Relaxed crystal structures

Fe7Ge4 (Cmcm), relaxed in r2SCAN:
{"group": "Cmcm", "cell": {"a": 8.165, "b": 13.901, "c": 4.994}, "sites": [["Fe", "4a", 0, 0, 0], ["Fe", "4b", 0, 0.5, 0], ["Fe", "4c", 0, 0.1629, 0.25], ["Fe", "8d", 0.25, 0.25, 0], ["Fe", "8g", 0.2315, 0.9115, 0.25], ["Ge", "4c", 0, 0.3404, 0.25], ["Ge", "4c", 0, 0.8046, 0.25], ["Ge", "8g", 0.2241, 0.5876, 0.25]]}

ZrFe2 (P63/mmc), relaxed in r2SCAN:
{"group": "P6_3/mmc", "cell": {"a": 5.027, "c": 16.43}, "sites": [["Zr", "4e", 0, 0, 0.0946], ["Zr", "4f", "1/3", "2/3", 0.1563], ["Fe", "4f", "1/3", "2/3", 0.6237], ["Fe", "6g", 0.5, 0, 0], ["Fe", "6h", 0.8334, 0.6668, 0.25]]}

ScFe2Si2 (Pbcm), relaxed in r2SCAN:
{"group": "Pbcm", "cell": {"a": 7.457, "b": 7.073, "c": 4.99}, "sites": [["Sc", "4d", 0.2458, 0.0954, 0.25], ["Fe", "4c", 0.6154, 0.25, 0], ["Fe", "4d", 0.114, 0.4883, 0.25], ["Si", "4c", 0.9501, 0.25, 0], ["Si", "4d", 0.4148, 0.4498, 0.25]]}

Lu6Fe23 (Fm-3m), relaxed in r2SCAN:
{"group": "Fm-3m", "cell": {"a": 11.934}, "sites": [["Lu", "24e", 0.2914, 0, 0], ["Fe", "4a", 0, 0, 0], ["Fe", "24d", 0, 0.25, 0.25], ["Fe", "32f", 0.1217, 0.1217, 0.1217], ["Fe", "32f", 0.3252, 0.3252, 0.3252]]}

NbFe2 (P63/mmc), relaxed in r2SCAN:
{"group": "P6_3/mmc", "cell": {"a": 4.889, "c": 7.955}, "sites": [["Nb", "4f", "1/3", "2/3", 0.0569], ["Fe", "2a", 0, 0, 0], ["Fe", "6h", 0.8311, 0.6622, 0.25]]}

DyFe2B2 (I4/mmm), relaxed in r2SCAN:
{"group": "I4/mmm", "cell": {"a": 3.458, "c": 9.875}, "sites": [["Dy", "2a", 0, 0, 0], ["Fe", "4d", 0, 0.5, 0.25], ["B", "4e", 0, 0, 0.3693]]}

GdFe2Si2 (I4/mmm), relaxed in r2SCAN:
{"group": "I4/mmm", "cell": {"a": 3.88, "c": 10.48}, "sites": [["Gd", "2a", 0, 0, 0], ["Fe", "4d", 0, 0.5, 0.25], ["Si", "4e", 0, 0, 0.3842]]}
